Relaxed structures from a DFT study of these cases:
- an In dangling bond (backed by two As and one O) with added H near the interface of HfO2 on In-terminated InAs(001)
- an In dangling bond (backed by two As and one O) near the interface of HfO2 on In-terminated InAs(001)

They can include metastable forms and reference structures, such as a clean host or a free molecule. Learned potentials proposed many of the starting structures, and made any amorphous part.

A periodic cell (As40H3Hf42In48O95, net moment 1 μB), relaxed in r2SCAN:
228
Lattice="12.2171 0 0 0 12.2171 0 -0.5656 0.4822 28.2393" pbc="T T T"
O 0.864 0.744 0.04
In 12.031 2.771 0.227
In 5.892 3.259 0.191
In 8.607 6.882 0.398
In 9.293 11.901 0.431
In 2.868 0.133 0.699
In 2.764 6.518 0.744
As 10.673 7.965 1.568
As 1.214 4.628 1.697
As 7.364 4.899 1.693
As 10.352 1.636 1.815
As 4.555 8.019 1.824
As 7.361 10.792 1.773
As 4.574 1.678 1.918
As 1.318 10.702 2.01
In 2.904 3.246 3.237
In 11.886 6.221 3.156
In 9.034 9.273 3.203
In 12.011 0.183 3.302
In 8.843 3.296 3.253
In 5.983 0.112 3.426
In 5.901 6.335 3.355
In 2.949 9.287 3.447
As 1.361 1.718 4.792
As 10.453 4.727 4.794
As 4.35 4.787 4.836
As 1.335 7.632 4.765
As 7.488 7.845 4.828
As 10.421 10.891 4.809
As 7.458 1.722 4.886
As 4.43 10.853 4.96
In 0.131 9.587 5.979
In 12.044 3.229 6.323
In 8.878 6.196 6.304
In 2.87 0.221 6.376
In 8.966 0.188 6.433
In 5.868 3.234 6.361
In 2.84 6.244 6.439
In 5.975 9.324 6.433
H 11.065 8.582 7.344
As 4.347 1.742 7.924
As 10.541 1.706 7.881
As 1.28 4.754 7.949
As 7.378 4.752 7.911
As 4.404 7.784 7.902
As 1.391 10.835 7.896
As 7.476 10.849 7.977
As 10.253 7.552 8.138
In 5.858 0.167 9.408
In 8.99 3.246 9.36
In 11.995 12.316 9.389
In 2.814 3.239 9.48
In 5.865 6.268 9.485
In 2.902 9.278 9.465
In -0.151 6.256 9.6
In 8.888 9.296 9.613
As 7.447 1.716 10.817
As 1.259 1.653 10.914
As 4.288 4.817 11.023
As 10.397 4.779 11.003
As 10.643 10.699 10.986
As 4.416 10.813 10.978
As 7.352 7.75 11.102
As 1.345 7.856 11.081
In 8.941 12.261 12.194
In 5.992 3.313 12.334
In 11.915 3.172 12.417
In 2.817 12.351 12.392
In 2.789 6.324 12.677
In 8.909 6.269 12.655
In 5.918 9.348 12.654
In -0.028 9.37 12.81
As 4.495 1.673 13.675
As 10.206 1.678 13.754
As 7.725 10.793 13.947
As 1.229 4.582 14.038
As 7.33 4.684 14.162
As 10.57 7.661 14.197
As 4.264 7.958 14.216
As 1.511 11.076 14.27
In 6.007 12.36 15.123
In 3.088 3.162 15.245
In 11.813 0.438 15.329
In 8.509 2.712 15.519
In 11.505 5.534 15.53
In 5.59 6.105 15.506
In 9.4 9.437 15.743
In 3.228 9.747 15.964
O 3.905 4.912 16.073
O 11.056 10.803 16.053
O 10.051 4.133 16.151
O 5.17 10.816 16.234
O 6.679 1.696 16.459
O 2.733 1.707 16.625
O -0.145 2.021 16.79
H 8.187 9.337 16.966
O 9.428 1.684 17.201
O 1.558 9.259 17.324
O 10.881 8.362 17.582
O 11.778 5.37 17.704
O 5.606 6.346 17.664
O 8.422 6.544 17.663
Hf -0.273 10.12 17.743
Hf 10.7 3.224 17.84
O 4.124 9.068 17.825
Hf 1.45 1.701 18.029
Hf 3.857 5.302 18.077
Hf 5.681 10.373 18.184
Hf 5.831 1.826 18.285
O 4.687 3.372 18.309
O 0.78 11.951 18.288
Hf 10.229 6.724 18.507
O 7.527 11.404 18.543
O 4.899 12.295 18.498
O 2.267 3.925 18.557
O 10.115 10.903 18.632
O 2.284 6.548 18.705
Hf 9.075 0.5 18.818
Hf 7.067 6.811 19.007
O 6.897 8.888 19.022
Hf 2.57 8.684 19.088
O 0.102 3.092 19.215
O 9.74 4.601 19.166
O 7.547 2.038 19.278
Hf 0.756 5.167 19.447
O 2.586 1.293 19.688
O 10.02 2.13 19.66
O 0.453 9.627 19.684
Hf 8.634 9.964 19.729
O 2.89 10.6 19.761
O 9.02 7.786 19.868
O 11.751 6.875 19.979
O 4.351 5.123 20.057
O 7.221 5.077 20.084
Hf 3.458 3.232 20.238
O 4.334 7.916 20.184
O 5.327 10.467 20.248
Hf 8.46 3.51 20.332
O 5.036 1.909 20.428
Hf 1.215 11.515 20.401
Hf 4.228 12.136 20.462
O 11.715 12.532 20.574
O 8.982 11.855 20.768
O 2.13 4.924 20.996
Hf 11.532 2.385 21.111
O 1.835 7.871 21.12
O 10.218 9.544 21.247
Hf -0.063 8.426 21.273
O -0.299 4.549 21.391
Hf 3.455 6.521 21.416
O 6.874 7.309 21.472
Hf 5.61 8.912 21.49
O 7.669 9.769 21.697
O 1.23 2.536 21.821
O 2.64 12.178 21.834
O 5.804 12.363 21.893
O 9.719 3.241 22.001
O 6.968 3.297 22.035
O 8.873 5.858 22.041
Hf 8.871 7.962 22.013
Hf 10.568 11.52 22.088
O 0.398 10.469 22.171
O 3.724 2.938 22.282
Hf 6.895 5.316 22.331
O 4.992 5.625 22.517
Hf 5.502 1.978 22.591
O 11.193 1.174 22.717
O 10.851 7.451 22.65
Hf 10.558 5.11 22.808
O 4.222 8.074 22.773
Hf 1.412 4.48 22.888
Hf 7.157 11.421 23.132
Hf 2.316 1.469 23.218
O 5.585 10.124 23.221
O 2.727 5.893 23.324
O 9.037 12.271 23.429
O 0.084 5.659 23.832
Hf 9.838 1.963 23.979
O 8.601 8.066 23.974
O 10.842 10.632 24.046
O 4.081 1.07 24.091
O 6.695 1.075 24.075
O 11.106 3.527 24.124
O 1.884 3.173 24.322
O 6.854 5.362 24.346
O 1.022 0.439 24.354
Hf 4.528 6.157 24.432
Hf 0.729 10.604 24.363
Hf 4.268 9.272 24.544
O 9.828 5.75 24.677
O 0.386 8.599 24.686
O 2.747 10.595 24.707
Hf 10.592 7.842 24.802
O 8.385 3.043 24.876
O 7.755 10.546 24.942
O 5.761 7.831 25.059
O 3.195 7.668 25.254
O 4.14 4.55 25.428
O 10.635 0.968 25.529
Hf 9.604 11.219 25.64
Hf 11.587 4.827 25.711
Hf 7.476 8.602 25.71
Hf 7 1.838 25.931
Hf 8.254 4.888 25.877
O 9.706 9.149 26.037
O 5.06 10.46 26.035
Hf 3.917 12.265 25.984
Hf 1.355 7.385 26.088
O 1.376 5.354 26.177
O 11.529 6.837 26.25
Hf 0.335 1.013 26.291
Hf 2.535 3.68 26.291
O 0.23 11.12 26.317
O 2.427 1.45 26.513
O 8.21 0.5 26.629
O 0.272 3.138 26.561
O 8.097 6.773 26.602
O 5.276 1.282 26.684
O 6.908 3.655 26.956
O 10.033 4.352 26.96
H 2.906 6.723 27.394
O 1.026 8.462 27.733
O 6.934 8.92 27.653
O 10.087 11.194 27.656
O 3.505 11.492 27.841
O 3.363 4.081 27.994
In -0.396 10.029 28.151
In 5.185 10.122 28.193

A periodic cell (As40H3Hf42In48O95, net moment 1 μB), relaxed in r2SCAN:
228
Lattice="12.2171 0 0 0 12.2171 0 -0.5656 0.4822 28.2393" pbc="T T T"
O 0.857 0.742 0.038
In 12.027 2.762 0.234
In 5.883 3.233 0.178
In 8.612 6.884 0.399
In 9.296 11.917 0.43
In 2.861 0.126 0.698
In 2.751 6.518 0.75
As 10.664 7.959 1.592
As 1.2 4.628 1.704
As 7.369 4.876 1.661
As 7.355 10.788 1.749
As 10.364 1.623 1.844
As 4.562 1.672 1.921
As 4.525 8.026 1.855
As 1.29 10.702 1.981
In 2.886 3.236 3.237
In 11.9 6.225 3.196
In 9.024 9.307 3.205
In 12 0.134 3.345
In 8.851 3.306 3.251
In 5.887 6.285 3.307
In 6.005 0.111 3.399
In 2.849 9.274 3.454
As 1.349 1.706 4.796
As 10.435 4.738 4.814
As 4.335 4.779 4.832
As 1.265 7.675 4.826
As 7.517 7.765 4.791
As 10.447 10.832 4.85
As 7.447 1.736 4.872
As 4.373 10.893 4.909
In 5.623 8.981 6.099
In 12.036 3.23 6.321
In 12.003 9.277 6.333
In 2.802 0.193 6.408
In 9.04 0.244 6.35
In 5.862 3.241 6.36
In 2.765 6.205 6.41
In 8.953 6.243 6.406
H 6.946 10.05 7.335
As 4.324 1.737 7.904
As 10.561 1.708 7.901
As 7.392 4.75 7.903
As 10.489 7.778 7.905
As 1.329 10.793 7.87
As 1.254 4.736 7.967
As 4.321 7.72 7.953
As 7.704 11.066 8.199
In 9.001 3.255 9.365
In -0.182 12.313 9.404
In 5.798 0.23 9.474
In 2.823 3.252 9.482
In 5.909 6.261 9.488
In 12.001 6.322 9.515
In 2.84 9.316 9.473
In 9.096 9.225 9.606
As 7.458 1.736 10.84
As 1.277 1.669 10.925
As 4.305 4.832 11.02
As 10.409 4.807 10.981
As 10.694 10.727 11.042
As 4.408 10.8 10.986
As 1.325 7.839 11.072
As 7.411 7.777 11.056
In 8.947 12.265 12.211
In 11.924 3.2 12.402
In 6 3.335 12.351
In 2.822 12.357 12.405
In 8.917 6.272 12.643
In 5.957 9.347 12.634
In 2.791 6.333 12.667
In 0.006 9.363 12.832
As 4.506 1.68 13.677
As 10.217 1.7 13.748
As 1.238 4.592 14.038
As 7.737 10.792 13.957
As 7.341 4.701 14.172
As 10.577 7.66 14.197
As 4.282 7.967 14.195
As 1.524 11.083 14.287
In 6.014 12.36 15.124
In 3.091 3.166 15.245
In 11.811 0.444 15.327
In 8.514 2.715 15.519
In 11.509 5.536 15.53
In 5.59 6.116 15.506
In 9.414 9.422 15.76
In 3.239 9.747 15.961
O 3.908 4.918 16.073
O 11.061 10.806 16.053
O 10.057 4.135 16.152
O 5.178 10.816 16.235
O 6.684 1.698 16.459
O 2.737 1.711 16.625
O -0.14 2.024 16.791
H 8.181 9.34 16.965
O 9.433 1.683 17.199
O 1.561 9.257 17.322
O 10.878 8.366 17.579
O 11.781 5.372 17.705
O 5.606 6.351 17.665
O 8.424 6.545 17.663
Hf -0.265 10.125 17.742
Hf 10.703 3.224 17.841
O 4.127 9.067 17.823
Hf 1.454 1.703 18.029
Hf 3.86 5.303 18.078
Hf 5.684 10.373 18.185
Hf 5.833 1.827 18.284
O 4.69 3.374 18.308
O 0.783 11.951 18.289
Hf 10.232 6.724 18.506
O 7.529 11.404 18.543
O 4.901 12.296 18.498
O 2.27 3.925 18.557
O 10.117 10.903 18.631
O 2.286 6.549 18.705
Hf 9.078 0.5 18.816
Hf 7.069 6.811 19.007
O 6.899 8.888 19.024
Hf 2.571 8.684 19.087
O 0.104 3.092 19.215
O 9.742 4.602 19.165
O 7.55 2.038 19.276
Hf 0.758 5.167 19.447
O 2.589 1.296 19.688
O 10.022 2.13 19.659
O 0.454 9.626 19.683
Hf 8.637 9.963 19.729
O 2.891 10.601 19.758
O 9.021 7.785 19.869
O 11.752 6.875 19.978
O 4.353 5.124 20.058
O 7.222 5.077 20.084
Hf 3.461 3.233 20.238
O 4.333 7.916 20.184
O 5.327 10.467 20.248
Hf 8.461 3.511 20.331
O 5.039 1.91 20.427
Hf 1.215 11.512 20.403
Hf 4.228 12.137 20.46
O 11.717 12.532 20.573
O 8.983 11.854 20.766
O 2.132 4.921 20.997
Hf 11.533 2.384 21.111
O 1.834 7.87 21.12
O 10.218 9.543 21.246
Hf -0.063 8.425 21.273
O -0.298 4.549 21.392
Hf 3.455 6.521 21.418
O 6.874 7.309 21.473
Hf 5.61 8.912 21.49
O 7.669 9.769 21.697
O 1.229 2.534 21.824
O 2.64 12.177 21.833
O 5.803 12.361 21.892
O 9.719 3.241 22
O 6.968 3.297 22.034
O 8.872 5.857 22.043
Hf 8.871 7.961 22.014
Hf 10.567 11.519 22.088
O 0.398 10.467 22.171
O 3.724 2.935 22.282
Hf 6.894 5.315 22.332
O 4.99 5.623 22.518
Hf 5.502 1.977 22.589
O 11.19 1.173 22.716
O 10.85 7.45 22.65
Hf 10.558 5.109 22.808
O 4.22 8.074 22.773
Hf 1.412 4.478 22.889
Hf 7.156 11.418 23.132
Hf 2.315 1.465 23.219
O 5.584 10.122 23.223
O 2.727 5.891 23.326
O 9.035 12.27 23.428
O 0.083 5.656 23.834
Hf 9.835 1.963 23.977
O 8.599 8.066 23.976
O 10.838 10.628 24.043
O 4.08 1.067 24.092
O 6.693 1.072 24.073
O 11.105 3.525 24.125
O 1.884 3.17 24.322
O 6.85 5.362 24.347
O 1.019 0.435 24.352
Hf 4.527 6.153 24.435
Hf 0.725 10.601 24.365
Hf 4.264 9.27 24.544
O 9.826 5.747 24.677
O 0.383 8.595 24.686
O 2.743 10.592 24.709
Hf 10.59 7.839 24.803
O 8.383 3.044 24.872
O 7.753 10.544 24.944
O 5.759 7.83 25.058
O 3.195 7.665 25.258
O 4.136 4.549 25.434
O 10.631 0.967 25.528
Hf 9.601 11.219 25.638
Hf 11.583 4.823 25.714
Hf 7.473 8.6 25.712
Hf 6.998 1.838 25.926
Hf 8.252 4.887 25.877
O 9.709 9.149 26.04
O 5.057 10.456 26.037
Hf 3.917 12.264 25.986
Hf 1.353 7.381 26.088
O 1.372 5.351 26.18
Hf 0.33 1.008 26.29
Hf 2.528 3.675 26.291
O 11.526 6.834 26.251
O 0.215 11.115 26.314
O 2.422 1.443 26.513
O 8.208 0.504 26.627
O 0.268 3.134 26.562
O 8.1 6.774 26.601
O 5.272 1.289 26.687
O 6.906 3.652 26.95
O 10.028 4.346 26.962
H 2.901 6.721 27.403
O 1.018 8.457 27.732
O 6.922 8.911 27.655
O 10.074 11.193 27.655
O 3.503 11.488 27.841
O 3.354 4.065 27.998
In -0.426 10.006 28.142
In 5.164 10.1 28.194

A periodic cell (As40H3Hf42In48O95, charge +1), relaxed in HSE06:
228
Lattice="12.2171 0 0 0 12.2171 0 -0.5656 0.4822 28.2393" pbc="T T T"
O 0.875 0.753 0.037
In 12.03 2.771 0.234
In 5.899 3.293 0.204
In 8.617 6.902 0.402
In 9.301 11.896 0.445
In 2.864 0.136 0.71
In 2.733 6.545 0.77
As 10.655 7.976 1.624
As 1.198 4.639 1.724
As 7.37 4.924 1.7
As 10.371 1.622 1.843
As 7.359 10.788 1.784
As 4.557 1.702 1.916
As 4.517 8.042 1.868
As 1.307 10.721 2.017
In 2.886 3.25 3.249
In 8.859 3.324 3.23
In 11.893 6.236 3.207
In 9.016 9.295 3.247
In 5.884 6.34 3.349
In 5.962 0.119 3.402
In 12 0.147 3.353
In 2.873 9.29 3.488
As 1.347 1.717 4.806
As 7.429 1.772 4.833
As 10.438 4.734 4.822
As 4.334 4.799 4.838
As 1.258 7.694 4.837
As 7.49 7.81 4.846
As 10.446 10.85 4.864
As 4.403 10.865 4.945
In 9.008 0.283 6.304
In 12.027 3.223 6.325
In 5.857 3.257 6.348
In 12.026 9.321 6.335
In 2.829 0.198 6.374
In 8.924 6.236 6.376
In 2.798 6.256 6.404
In 5.888 9.243 6.36
As 7.243 11.088 7.721
As 10.539 1.692 7.898
As 4.294 1.777 7.897
As 1.275 4.748 7.939
As 7.392 4.746 7.905
As 10.525 7.737 7.873
As 4.368 7.767 7.919
As 1.367 10.8 7.874
H 8.183 10.365 8.686
In 5.764 0.261 9.437
In 8.994 3.246 9.358
In 5.87 6.247 9.449
In -0.173 12.301 9.367
In 2.798 3.261 9.478
In -0.185 6.278 9.504
In 2.873 9.297 9.461
In 9.335 8.884 9.861
As 7.451 1.716 10.815
As 1.266 1.653 10.914
As 4.298 4.822 11.019
As 10.409 4.793 10.977
As 4.419 10.805 10.969
As 7.369 7.706 11.102
As 1.329 7.835 11.055
As 10.694 10.745 11.056
In 8.885 12.238 12.221
In 5.975 3.29 12.329
In 11.919 3.178 12.393
In 2.825 12.346 12.386
In 5.962 9.382 12.64
In 8.91 6.209 12.676
In 2.789 6.332 12.653
In 0.024 9.344 12.827
As 4.496 1.656 13.68
As 10.213 1.667 13.723
As 1.25 4.576 14.006
As 7.745 10.761 13.986
As 7.315 4.655 14.157
As 10.593 7.627 14.173
As 4.293 7.955 14.171
As 1.525 11.069 14.263
In 6.014 12.341 15.122
In 3.098 3.166 15.235
In 11.8 0.421 15.317
In 8.537 2.708 15.505
In 11.546 5.518 15.515
In 5.584 6.1 15.495
In 9.504 9.324 15.841
In 3.243 9.721 15.959
O 11.097 10.778 16.038
O 10.096 4.121 16.108
O 3.914 4.911 16.055
O 5.144 10.817 16.224
O 6.69 1.686 16.432
O 2.707 1.726 16.599
O -0.151 1.97 16.789
H 8.149 9.329 16.896
O 9.422 1.707 17.186
O 1.577 9.265 17.312
O 10.873 8.369 17.549
O 5.627 6.335 17.634
O 8.441 6.554 17.649
O 11.79 5.378 17.679
Hf 10.713 3.225 17.824
O 4.133 9.059 17.811
Hf -0.238 10.14 17.752
Hf 1.456 1.699 18.028
Hf 3.872 5.299 18.069
Hf 5.683 10.371 18.182
Hf 5.846 1.823 18.27
O 4.702 3.369 18.299
O 0.793 11.942 18.298
O 2.285 3.928 18.549
Hf 10.241 6.716 18.501
O 7.536 11.4 18.525
O 4.917 12.295 18.492
O 10.116 10.895 18.599
O 2.299 6.546 18.689
Hf 9.08 0.499 18.801
Hf 7.086 6.816 18.991
O 6.914 8.891 18.994
O 9.749 4.598 19.132
Hf 2.586 8.683 19.091
O 0.113 3.095 19.192
O 7.562 2.038 19.256
Hf 0.778 5.168 19.437
O 10.033 2.131 19.637
O 2.609 1.309 19.673
O 0.468 9.616 19.678
Hf 8.639 9.968 19.726
O 2.899 10.603 19.756
O 9.024 7.784 19.857
O 4.361 5.132 20.04
O 11.757 6.87 19.961
O 7.245 5.088 20.074
Hf 3.487 3.23 20.222
O 4.332 7.928 20.189
O 5.338 10.466 20.239
Hf 8.468 3.511 20.314
O 5.06 1.902 20.413
Hf 1.223 11.498 20.42
Hf 4.239 12.139 20.454
O 11.739 12.531 20.581
O 9.01 11.852 20.729
O 2.144 4.909 20.983
Hf 11.537 2.382 21.103
O 1.834 7.859 21.102
O 10.22 9.538 21.235
Hf -0.062 8.42 21.269
O -0.29 4.545 21.384
Hf 3.462 6.518 21.414
O 6.877 7.315 21.466
Hf 5.613 8.916 21.499
O 7.67 9.774 21.694
O 1.216 2.529 21.84
O 2.645 12.181 21.822
O 5.796 12.358 21.906
O 9.723 3.25 21.977
O 6.972 3.3 22.017
O 8.877 5.865 22.043
Hf 8.871 7.964 22.01
Hf 10.566 11.517 22.085
O 0.394 10.452 22.167
O 3.729 2.908 22.262
Hf 6.902 5.317 22.325
O 4.997 5.621 22.513
Hf 5.511 1.973 22.591
O 10.854 7.455 22.648
O 11.164 1.175 22.701
Hf 10.559 5.103 22.804
O 4.225 8.065 22.777
Hf 1.415 4.471 22.875
Hf 2.324 1.464 23.222
O 5.58 10.111 23.23
Hf 7.141 11.419 23.169
O 2.727 5.892 23.302
O 9.025 12.258 23.406
O 0.081 5.635 23.822
Hf 9.826 1.953 23.979
O 8.603 8.073 23.971
O 10.838 10.635 24.048
O 4.085 1.067 24.095
O 6.699 1.077 24.083
O 11.079 3.522 24.123
O 1.887 3.172 24.317
O 6.869 5.356 24.338
O 1.018 0.435 24.351
Hf 4.517 6.162 24.422
Hf 0.718 10.606 24.382
Hf 4.258 9.264 24.555
O 9.83 5.75 24.676
O 0.376 8.601 24.703
O 2.739 10.591 24.712
Hf 10.587 7.84 24.801
O 8.382 3.032 24.894
O 7.748 10.546 24.966
O 5.753 7.829 25.061
O 3.184 7.661 25.261
O 4.131 4.559 25.415
O 10.629 0.955 25.52
Hf 11.583 4.823 25.706
Hf 7.476 8.588 25.717
Hf 9.604 11.211 25.656
Hf 8.255 4.885 25.875
Hf 7.001 1.832 25.951
O 9.693 9.141 26.037
Hf 3.907 12.26 25.995
Hf 1.343 7.386 26.105
O 5.03 10.442 26.057
O 1.371 5.356 26.177
O 11.53 6.83 26.24
Hf 0.336 1.022 26.288
Hf 2.538 3.689 26.284
O 0.222 11.128 26.325
O 2.422 1.453 26.5
O 0.266 3.141 26.569
O 8.093 6.767 26.617
O 8.218 0.501 26.654
O 5.281 1.258 26.681
O 6.903 3.649 26.968
O 10.036 4.35 26.962
H 2.88 6.726 27.425
O 6.917 8.91 27.659
O 10.082 11.177 27.672
O 0.991 8.46 27.754
O 3.509 11.506 27.863
O 3.386 4.075 27.979
In -0.398 10.041 28.174
In 5.174 10.116 28.208

A periodic cell (As40H3Hf42In48O95, charge +1), relaxed in HSE06:
228
Lattice="12.2171 0 0 0 12.2171 0 -0.5656 0.4822 28.2393" pbc="T T T"
O 0.866 0.753 0.047
In 12.024 2.774 0.226
In 5.902 3.275 0.201
In 8.605 6.856 0.387
In 9.304 11.88 0.446
In 2.873 0.138 0.691
In 2.742 6.534 0.768
As 10.668 7.913 1.571
As 1.213 4.62 1.72
As 7.363 4.899 1.723
As 10.355 1.628 1.837
As 7.361 10.774 1.784
As 4.575 1.683 1.924
As 4.523 8.034 1.868
As 1.323 10.717 2.018
In 2.906 3.241 3.249
In 11.909 6.214 3.197
In 8.981 9.181 3.164
In 12.06 0.229 3.302
In 8.876 3.324 3.267
In 5.949 0.078 3.421
In 5.887 6.343 3.366
In 2.893 9.284 3.498
As 10.661 10.619 4.659
As 1.368 1.732 4.834
As 4.338 4.793 4.843
As 10.441 4.752 4.834
As 1.307 7.644 4.822
As 7.397 1.762 4.857
As 7.481 7.818 4.867
As 4.404 10.855 4.978
H 9.652 11.268 5.609
In 12.044 3.265 6.326
In 2.838 0.194 6.407
In 5.835 3.276 6.381
In 2.827 6.243 6.432
In 8.942 6.265 6.398
In -0.12 9.19 6.394
In 5.949 9.319 6.422
In 8.653 0.537 6.764
As 4.334 1.737 7.932
As 7.391 4.77 7.917
As 4.389 7.789 7.914
As 10.482 7.774 7.922
As 1.353 10.801 7.886
As 10.589 1.75 7.961
As 1.276 4.766 7.969
As 7.435 10.823 8.03
In 8.991 3.303 9.412
In -0.184 12.275 9.431
In 5.816 0.171 9.455
In 2.817 3.253 9.484
In 5.876 6.287 9.482
In 12.001 6.323 9.521
In 2.882 9.301 9.465
In 9.022 9.263 9.535
As 7.446 1.723 10.817
As 1.268 1.667 10.919
As 4.298 4.832 11.019
As 10.42 4.824 11.008
As 7.409 7.778 11.044
As 10.639 10.709 11.02
As 4.401 10.803 11.002
As 1.334 7.844 11.055
In 8.927 12.271 12.206
In 5.98 3.308 12.333
In 11.923 3.191 12.406
In 2.812 12.359 12.403
In 8.908 6.29 12.641
In 5.96 9.343 12.623
In 2.788 6.34 12.656
In -0.012 9.347 12.793
As 4.491 1.674 13.677
As 10.216 1.688 13.74
As 1.243 4.597 14.018
As 7.718 10.802 13.951
As 7.333 4.689 14.138
As 10.578 7.659 14.185
As 4.293 7.954 14.182
As 1.503 11.06 14.252
In 5.993 12.358 15.129
In 3.087 3.172 15.239
In 11.806 0.427 15.318
In 8.529 2.732 15.507
In 11.528 5.542 15.52
In 5.587 6.093 15.495
In 9.424 9.437 15.732
In 3.233 9.725 15.955
O 11.07 10.797 16.041
O 10.091 4.134 16.116
O 3.914 4.909 16.06
O 5.137 10.823 16.223
O 6.683 1.7 16.434
O 2.701 1.723 16.597
O -0.155 1.975 16.792
H 8.189 9.31 16.921
O 9.412 1.717 17.189
O 1.574 9.268 17.308
O 5.626 6.333 17.637
O 10.895 8.359 17.575
O 11.788 5.376 17.685
O 8.439 6.542 17.657
Hf -0.265 10.116 17.741
Hf 10.71 3.229 17.826
O 4.13 9.061 17.808
Hf 1.451 1.691 18.028
Hf 3.869 5.301 18.072
Hf 5.68 10.37 18.18
Hf 5.845 1.825 18.275
O 4.698 3.37 18.307
O 0.791 11.943 18.301
Hf 10.241 6.723 18.503
O 7.537 11.398 18.521
O 4.917 12.296 18.493
O 2.283 3.93 18.552
O 10.117 10.899 18.608
O 2.296 6.547 18.692
Hf 9.079 0.5 18.799
Hf 7.084 6.813 18.992
O 6.911 8.889 18.993
O 9.749 4.592 19.142
Hf 2.581 8.684 19.084
O 0.112 3.092 19.197
O 7.56 2.034 19.262
Hf 0.774 5.166 19.438
O 10.033 2.126 19.642
O 2.608 1.31 19.675
O 0.467 9.615 19.674
Hf 8.638 9.966 19.721
O 2.9 10.6 19.756
O 9.02 7.785 19.861
O 4.358 5.134 20.044
O 11.754 6.862 19.973
O 7.242 5.083 20.079
Hf 3.483 3.23 20.222
O 4.329 7.927 20.187
O 5.338 10.466 20.238
Hf 8.47 3.507 20.317
O 5.057 1.902 20.417
Hf 1.218 11.496 20.405
Hf 4.235 12.138 20.454
O 11.733 12.527 20.585
O 9.003 11.85 20.734
O 2.142 4.907 20.987
Hf 11.535 2.379 21.104
O 1.832 7.86 21.104
O 10.218 9.536 21.237
Hf -0.063 8.418 21.265
O -0.29 4.539 21.391
Hf 3.458 6.518 21.414
O 6.875 7.313 21.466
Hf 5.611 8.914 21.494
O 7.669 9.77 21.694
O 1.215 2.526 21.843
O 2.64 12.178 21.82
O 5.794 12.356 21.906
O 9.723 3.244 21.983
O 6.97 3.296 22.021
O 8.876 5.863 22.047
Hf 8.87 7.961 22.009
Hf 10.565 11.513 22.083
O 0.391 10.45 22.169
O 3.726 2.905 22.266
Hf 6.898 5.314 22.319
O 4.995 5.622 22.516
Hf 5.51 1.971 22.591
O 11.168 1.17 22.706
O 10.853 7.454 22.652
Hf 10.559 5.101 22.804
O 4.221 8.065 22.775
Hf 1.416 4.465 22.878
Hf 2.322 1.458 23.218
O 5.581 10.108 23.228
Hf 7.142 11.414 23.159
O 2.726 5.888 23.307
O 9.027 12.252 23.415
O 0.082 5.632 23.825
Hf 9.83 1.948 23.978
O 8.601 8.067 23.973
O 4.08 1.062 24.101
O 6.696 1.07 24.083
O 11.08 3.519 24.127
O 10.84 10.629 24.052
O 1.89 3.166 24.322
O 6.87 5.343 24.336
O 1.021 0.433 24.36
Hf 4.513 6.157 24.423
Hf 0.719 10.602 24.375
Hf 4.258 9.259 24.55
O 9.83 5.744 24.679
O 0.377 8.599 24.707
O 2.741 10.587 24.712
Hf 10.586 7.837 24.8
O 8.382 3.019 24.896
O 7.746 10.54 24.963
O 5.752 7.823 25.057
O 3.184 7.658 25.262
O 4.13 4.557 25.425
O 10.628 0.949 25.525
Hf 11.585 4.82 25.707
Hf 7.473 8.584 25.713
Hf 9.601 11.204 25.651
Hf 8.25 4.873 25.864
Hf 7 1.819 25.95
O 9.689 9.137 26.037
Hf 3.907 12.25 25.991
Hf 1.343 7.383 26.105
O 5.035 10.435 26.055
O 1.372 5.352 26.183
O 11.53 6.827 26.241
Hf 0.332 1.013 26.293
Hf 2.537 3.683 26.287
O 0.228 11.122 26.329
O 2.422 1.44 26.522
O 0.269 3.135 26.568
O 8.082 6.753 26.605
O 8.216 0.49 26.661
O 5.28 1.249 26.684
O 6.902 3.639 26.969
O 10.04 4.343 26.966
H 2.889 6.719 27.424
O 6.917 8.891 27.662
O 10.087 11.171 27.673
O 0.998 8.453 27.759
O 3.514 11.491 27.862
O 3.386 4.054 27.988
In -0.39 10.037 28.169
In 5.175 10.101 28.201
